Relaxed structures: I4/mmm In(101) on P6/mmm NbB2(10-11)

7 cells of In(101) on 5 of NbB2(10-11), with [12-1] along [10-1-2]; the film is strained by +1.9% and −2.7% in the plane and +1.0% along its normal. The learned potential PET-MAD placed the film on the substrate, for up to three pairs of terminations. DFT then relaxed up to 6 Å on each side of the interface, with the rest of the substrate held and the rest of the film rigid, and the same atoms of each slab alone.

The interface (B60In35Nb30), relaxed in r2SCAN+rVV10:
125
Lattice="0 8.5368 0 -7.7456 -4.2684 0 0 0 38.4" pbc="T T F"
B -7.744 -2.355 7.177
B -4.646 -2.355 7.177
B -6.195 1.913 7.177
B -3.097 1.913 7.177
B -1.547 6.182 7.177
B -6.196 -1.725 7.583
Nb -7.744 0.122 7.567
Nb -4.645 0.122 7.567
Nb -1.547 0.122 7.567
B -7.745 2.544 7.583
B -4.646 2.544 7.583
B -1.548 2.544 7.583
Nb -6.194 4.39 7.567
Nb -3.096 4.39 7.567
B -3.097 6.812 7.583
B -6.196 -0.627 9.206
B -3.097 -0.627 9.206
B -7.745 3.641 9.206
B -4.646 3.641 9.206
B -1.548 3.641 9.206
Nb -7.744 -2.463 9.569
Nb -4.646 -2.463 9.569
Nb -6.195 1.806 9.569
Nb -3.097 1.806 9.569
Nb -1.548 6.074 9.569
B -4.647 -0.053 9.898
B -1.549 -0.053 9.898
B -6.196 4.215 9.898
B -3.098 4.215 9.898
B 0 4.215 9.898
B -6.196 -3.19 11.296
B -4.647 1.079 11.296
B -1.549 1.079 11.296
B -3.098 5.347 11.296
B 0 5.347 11.296
Nb -6.196 -0.776 11.644
Nb -3.097 -0.776 11.644
Nb -4.647 3.492 11.644
Nb -1.548 3.492 11.644
Nb 0.001 7.761 11.644
B -6.196 1.624 11.994
B -3.098 1.624 11.994
B 0 1.624 11.994
B -4.647 5.892 11.994
B -1.549 5.892 11.994
B -4.647 -1.52 13.385
B -6.196 2.748 13.385
B -3.098 2.748 13.385
B 0 2.748 13.385
B -1.549 7.016 13.385
Nb -6.199 -3.362 13.726
Nb -4.647 0.906 13.727
Nb -1.551 0.904 13.725
Nb -3.099 5.174 13.728
Nb -0.001 5.173 13.726
B -6.198 -0.952 14.087
B -3.101 -0.95 14.086
B -4.649 3.317 14.087
B -1.552 3.316 14.087
B -0.002 7.586 14.086
B -7.744 -4.065 15.487
B -6.197 0.203 15.482
B -3.098 0.203 15.487
B -4.646 4.471 15.48
B -1.549 4.472 15.486
Nb -7.743 -1.653 15.81
Nb -4.645 -1.651 15.807
Nb -6.193 2.619 15.802
Nb -3.093 2.615 15.808
Nb -1.548 6.892 15.799
B -4.649 0.778 16.177
B -1.548 0.776 16.18
B -6.194 5.047 16.178
B -3.096 5.046 16.177
B -0.003 5.047 16.177
B -6.194 -2.365 17.689
B -4.647 1.901 17.687
B -1.546 1.91 17.679
B -3.099 6.175 17.675
B 0 6.171 17.679
Nb -7.74 -4.195 17.84
Nb -6.201 0.073 17.826
Nb -3.102 0.076 17.837
Nb -4.644 4.341 17.824
Nb -1.551 4.348 17.837
B -4.65 -1.797 18.205
B -6.195 2.47 18.198
B -3.097 2.477 18.215
B -0.003 2.475 18.222
B -1.55 6.748 18.184
In -4.798 -0.64 20.437
In -0.012 4.797 20.45
In -3.299 5.018 20.446
In -1.565 -0.844 20.475
In -6.025 3.329 20.465
In -7.491 -2.557 20.627
In -2.982 1.921 20.61
In -5.185 1.506 22.995
In -4.105 -1.563 23.225
In -0.762 6.4 23.209
In -7.48 -0.885 23.257
In -1.825 0.868 23.295
In -2.978 3.924 23.253
In -6.246 4.583 23.264
In -6.275 -2.128 25.975
In -0.742 -0.298 25.975
In -4.062 0.311 25.975
In -7.381 0.921 25.975
In -1.849 2.751 25.975
In -5.168 3.36 25.975
In -2.955 5.799 25.975
In -2.593 -0.879 28.623
In -5.913 -0.269 28.623
In -0.38 1.56 28.623
In -3.7 2.17 28.623
In -7.019 2.78 28.623
In -1.487 4.609 28.623
In -4.806 5.219 28.623
In -4.434 -1.458 31.331
In -2.221 0.981 31.331
In -5.54 1.591 31.331
In -0.008 3.42 31.331
In -3.327 4.03 31.331
In -6.647 4.64 31.331
In -1.114 6.469 31.331

The strained slab of I4/mmm In(101) alone (In35), relaxed in r2SCAN+rVV10:
35
Lattice="0 8.5368 0 -7.7456 -4.2684 0 0 0 24" pbc="T T F"
In -2.243 -0.729 6.658
In -5.561 -0.12 6.659
In -0.03 1.711 6.656
In -3.35 2.319 6.655
In -6.67 2.928 6.657
In -1.137 4.759 6.657
In -4.459 5.366 6.655
In -4.089 -1.42 9.344
In -7.409 -0.809 9.345
In -1.877 1.021 9.345
In -5.194 1.63 9.345
In -2.984 4.07 9.344
In -6.304 4.679 9.344
In -0.768 6.507 9.346
In -5.906 -2.041 12
In -3.693 0.398 12
In -7.013 1.008 12
In -1.48 2.838 12
In -4.8 3.447 12
In -2.587 5.886 12
In -0.374 8.325 12
In -2.225 -0.792 14.648
In -5.544 -0.182 14.648
In -0.012 1.647 14.648
In -3.331 2.257 14.648
In -6.651 2.867 14.648
In -1.118 4.696 14.648
In -4.438 5.306 14.648
In -4.065 -1.371 17.356
In -7.385 -0.761 17.356
In -1.852 1.068 17.356
In -5.172 1.678 17.356
In -2.958 4.117 17.356
In -6.278 4.727 17.356
In -0.746 6.556 17.356
